Relaxed crystal structures

YCoC (P42/mmc), relaxed in r2SCAN:
{"group": "P4_2/mmc", "cell": {"a": 3.632, "c": 6.944}, "sites": [["Y", "2e", 0, 0, 0.25], ["Co", "2b", 0.5, 0.5, 0], ["C", "2c", 0, 0.5, 0]]}

YTa2C3 (P-3m1), relaxed in r2SCAN:
{"group": "P-3m1", "cell": {"a": 3.244, "c": 8.169}, "sites": [["Y", "1a", 0, 0, 0], ["C", "2d", "1/3", "2/3", 0.1966], ["Ta", "2d", "1/3", "2/3", 0.658], ["C", "1b", 0, 0, 0.5]]}

YB2C4 (Cmmm), relaxed in r2SCAN:
{"group": "Cmmm", "cell": {"a": 3.848, "b": 10.055, "c": 3.682}, "sites": [["Y", "2a", 0, 0, 0], ["B", "4j", 0, 0.4175, 0.5], ["C", "8q", 0.1837, 0.1807, 0.5]]}

YBC5 (Amm2), relaxed in r2SCAN:
{"group": "Amm2", "cell": {"a": 3.774, "b": 3.8, "c": 9.602}, "sites": [["Y", "2a", 0, 0, 0.005], ["B", "2b", 0.5, 0, 0.5777], ["C", "2b", 0.5, 0, 0.4167], ["C", "4e", 0.5, 0.1861, 0.1785], ["C", "4e", 0.5, 0.192, 0.8229]]}

YB2C3 (Cmmm), relaxed in r2SCAN:
{"group": "Cmmm", "cell": {"a": 3.824, "b": 17.632, "c": 3.627}, "sites": [["Y", "4i", 0, 0.3936, 0], ["B", "4h", 0.2791, 0, 0.5], ["C", "4j", 0, 0.0686, 0.5], ["B", "4j", 0, 0.155, 0.5], ["C", "8q", 0.316, 0.2109, 0.5]]}

YB2C4 (Pm), relaxed in r2SCAN:
{"group": "Pm", "cell": {"a": 3.905, "b": 3.722, "c": 5.238, "beta": 110.83}, "sites": [["Y", "1a", 0, 0, 0], ["B", "1b", 0.6, 0.5, 0.1498], ["B", "1b", 0.0237, 0.5, 0.6375], ["C", "1b", 0.433, 0.5, 0.8336], ["C", "1b", 0.3831, 0.5, 0.3519], ["C", "1b", 1.0138, 0.5, 0.338], ["C", "1b", 0.6371, 0.5, 0.6435]]}

YBeC5 (Amm2), relaxed in r2SCAN:
{"group": "Amm2", "cell": {"a": 3.637, "b": 3.88, "c": 10.144}, "sites": [["Y", "2a", 0, 0, 0], ["Be", "2b", 0.5, 0, 0.5784], ["C", "2b", 0.5, 0, 0.4123], ["C", "4e", 0.5, 0.1765, 0.1859], ["C", "4e", 0.5, 0.1918, 0.8219]]}

YB2C2 (I4/mcm), relaxed in r2SCAN:
{"group": "I4/mcm", "cell": {"a": 5.328, "c": 7.206}, "sites": [["Y", "4a", 0, 0, 0.25], ["B", "8h", 0.3632, 0.8632, 0], ["C", "8h", 0.1622, 0.6622, 0]]}

YHf3C4 (Pm-3m), relaxed in r2SCAN:
{"group": "Pm-3m", "cell": {"a": 4.732}, "sites": [["Y", "1a", 0, 0, 0], ["Hf", "3c", 0, 0.5, 0.5], ["C", "1b", 0.5, 0.5, 0.5], ["C", "3d", 0.5, 0, 0]]}

YB2C2 (Pbam), relaxed in r2SCAN:
{"group": "Pbam", "cell": {"a": 5.351, "b": 10.314, "c": 3.812}, "sites": [["Y", "4g", 0.1396, 0.1484, 0], ["C", "4h", 0.394, 0.0441, 0.5], ["C", "4h", 0.2954, 0.3096, 0.5], ["B", "4h", 0.3554, 0.4647, 0.5], ["B", "4h", 0.4857, 0.1886, 0.5]]}

YB2C2 (I4/mcm), relaxed in r2SCAN:
{"group": "I4/mcm", "cell": {"a": 5.333, "c": 14.35}, "sites": [["Y", "4a", 0, 0, 0.25], ["Y", "4c", 0, 0, 0], ["B", "16l", 0.3633, 0.8633, 0.1241], ["C", "16l", 0.1621, 0.6621, 0.1257]]}
